Relaxed structures: Pmn21 Cu2MgSiSe4(010) on Fd-3m Si(111)

1 cell of Cu2MgSiSe4(010) on 4 of Si(111), with [001] along [1-21]; the film is strained by +2.4% and −3.0% in the plane and +0.7% along its normal. The learned potential PET-MAD placed the film on the substrate, for up to three pairs of terminations. DFT then relaxed up to 6 Å on each side of the interface, with the rest of the substrate held and the rest of the film rigid, and the same atoms of each slab alone.

The interface (16 Cu, 4 H, 8 Mg, 32 Se and 72 Si atoms), relaxed in r2SCAN+rVV10:
132
Lattice="0 6.6516 0 -7.6806 0 0 0 0 64.8" pbc="T T F"
H -7.669 0.006 6.591
H -3.829 0.006 6.591
H -5.749 3.332 6.591
H -1.909 3.332 6.591
Si -7.672 0.004 8.085
Si -3.832 0.004 8.085
Si -5.752 3.33 8.085
Si -1.912 3.33 8.085
Si -5.753 1.111 8.841
Si -1.913 1.111 8.841
Si -7.673 4.437 8.841
Si -3.833 4.437 8.841
Si -5.751 1.112 11.19
Si -1.911 1.112 11.19
Si -7.671 4.438 11.19
Si -3.831 4.438 11.19
Si -7.671 2.22 11.97
Si -3.831 2.22 11.97
Si -5.751 5.546 11.97
Si -1.911 5.546 11.97
Si -3.84 2.217 14.317
Si 0 2.217 14.317
Si -5.76 5.543 14.317
Si -1.92 5.543 14.317
Si -3.84 0 15.101
Si 0 0 15.101
Si -5.76 3.326 15.101
Si -1.92 3.326 15.101
Si -3.84 0 17.452
Si 0 0 17.452
Si -5.76 3.326 17.452
Si -1.92 3.326 17.452
Si -5.76 1.109 18.236
Si -1.92 1.109 18.236
Si -3.84 4.434 18.236
Si 0 4.434 18.236
Si -5.76 1.109 20.588
Si -1.92 1.109 20.588
Si -3.84 4.434 20.588
Si 0 4.434 20.588
Si -3.84 2.217 21.372
Si 0 2.217 21.372
Si -5.76 5.543 21.372
Si -1.92 5.543 21.372
Si -3.84 2.217 23.723
Si 0 2.217 23.723
Si -5.76 5.543 23.723
Si -1.92 5.543 23.723
Si -3.84 0 24.507
Si 0 0 24.507
Si -5.76 3.326 24.507
Si -1.92 3.326 24.507
Si -5.797 3.316 26.853
Si -1.951 3.316 26.852
Si -3.818 6.645 26.875
Si -7.652 6.651 26.87
Si -3.884 4.412 27.622
Si -0.043 4.428 27.625
Si -5.724 1.117 27.683
Si -1.884 1.109 27.666
Si -1.863 1.04 30.046
Si -3.928 4.521 29.961
Si -0.102 4.542 29.96
Si -5.703 1.067 30.078
Si -7.618 2.302 30.64
Si -3.738 2.282 30.655
Si -5.864 5.519 30.886
Si -2.055 5.515 30.908
Se -7.2 2.786 33.042
Cu -6.514 5.239 33.034
Se -3.175 2.635 33.123
Cu -2.664 5.089 33.072
Si -1.252 1.729 34.179
Se -0.792 6.15 34.217
Mg -5.218 1.611 34.37
Se -4.672 5.745 34.461
Se -1.174 2.469 36.349
Mg -1.089 5.061 36.488
Si -4.891 5.056 36.632
Se -4.984 2.734 36.689
Cu -6.929 1.644 37.612
Cu -3.056 1.639 37.631
Se -6.708 5.896 37.775
Se -3.111 5.89 37.813
Se -6.967 2.546 39.88
Se -2.9 2.553 39.875
Cu -6.85 4.946 40.016
Cu -3.063 4.965 40.008
Se -1.114 6.062 40.906
Si -1.096 1.715 41.014
Mg -4.928 1.707 41.21
Se -4.955 5.762 41.255
Se -1.112 2.435 43.189
Mg -1.089 5.032 43.24
Si -4.937 5.043 43.43
Se -4.952 2.74 43.543
Cu -6.902 1.632 44.434
Cu -3.006 1.625 44.431
Se -6.74 5.875 44.573
Se -3.13 5.878 44.564
Se -6.967 2.546 46.686
Se -2.9 2.553 46.681
Cu -6.85 4.946 46.822
Cu -3.063 4.965 46.815
Se -1.114 6.062 47.712
Si -1.096 1.715 47.821
Mg -4.928 1.707 48.017
Se -4.955 5.762 48.062
Se -1.112 2.435 49.996
Mg -1.089 5.032 50.047
Si -4.937 5.043 50.237
Se -4.952 2.74 50.35
Cu -6.902 1.632 51.24
Cu -3.006 1.625 51.238
Se -6.74 5.875 51.38
Se -3.13 5.878 51.371
Se -6.967 2.546 53.493
Se -2.9 2.553 53.488
Cu -6.85 4.946 53.629
Cu -3.063 4.965 53.622
Se -1.111 6.066 54.473
Si -1.096 1.71 54.593
Mg -4.93 1.692 54.874
Se -4.953 5.731 54.879
Se -1.105 2.456 56.754
Mg -1.098 5.103 56.84
Si -4.942 5.021 57.078
Se -4.947 2.688 57.277
Cu -6.862 1.295 57.429
Cu -3.034 1.3 57.425
Se -6.745 5.781 58.245
Se -3.138 5.783 58.237

The strained slab of Pmn21 Cu2MgSiSe4(010) alone (16 Cu, 8 Mg, 32 Se and 8 Si atoms), relaxed in r2SCAN+rVV10:
64
Lattice="0 6.6516 0 -7.6806 0 0 0 0 38.4" pbc="T T F"
Se -6.976 2.459 6.582
Se -2.93 2.46 6.583
Cu -6.888 4.643 7.376
Cu -3.028 4.644 7.377
Se -1.117 6.013 7.516
Si -1.113 1.703 7.732
Mg -4.953 1.774 8
Se -4.958 5.78 8.083
Se -1.109 2.381 9.936
Mg -1.113 4.992 9.91
Si -4.956 5.028 10.256
Se -4.952 2.727 10.365
Cu -6.909 1.599 11.204
Cu -2.993 1.603 11.202
Se -6.794 5.852 11.34
Se -3.115 5.856 11.334
Se -2.907 2.534 13.446
Se -6.974 2.527 13.451
Cu -6.857 4.928 13.587
Cu -3.07 4.946 13.579
Se -1.121 6.044 14.477
Si -1.103 1.697 14.585
Mg -4.935 1.688 14.781
Se -4.962 5.744 14.827
Se -1.119 2.417 16.76
Mg -1.096 5.013 16.811
Si -4.944 5.025 17.001
Se -4.959 2.722 17.115
Cu -6.909 1.614 18.005
Cu -3.013 1.607 18.002
Se -6.747 5.857 18.145
Se -3.137 5.859 18.135
Se -6.974 2.527 20.258
Se -2.907 2.534 20.253
Cu -6.857 4.928 20.393
Cu -3.07 4.946 20.386
Se -1.121 6.044 21.284
Si -1.103 1.697 21.392
Mg -4.935 1.688 21.588
Se -4.962 5.744 21.633
Se -1.119 2.417 23.567
Mg -1.096 5.013 23.618
Si -4.944 5.025 23.808
Se -4.959 2.722 23.921
Cu -6.909 1.614 24.811
Cu -3.013 1.607 24.809
Se -3.137 5.859 24.942
Se -6.747 5.857 24.951
Se -6.974 2.527 27.064
Se -2.907 2.534 27.059
Cu -6.857 4.928 27.2
Cu -3.07 4.946 27.193
Se -1.118 6.048 28.044
Si -1.103 1.691 28.164
Mg -4.937 1.674 28.445
Se -4.96 5.713 28.45
Se -1.112 2.438 30.325
Mg -1.105 5.085 30.411
Si -4.949 5.003 30.649
Se -4.954 2.669 30.849
Cu -6.869 1.277 31
Cu -3.041 1.281 30.997
Se -6.752 5.763 31.816
Se -3.145 5.765 31.809
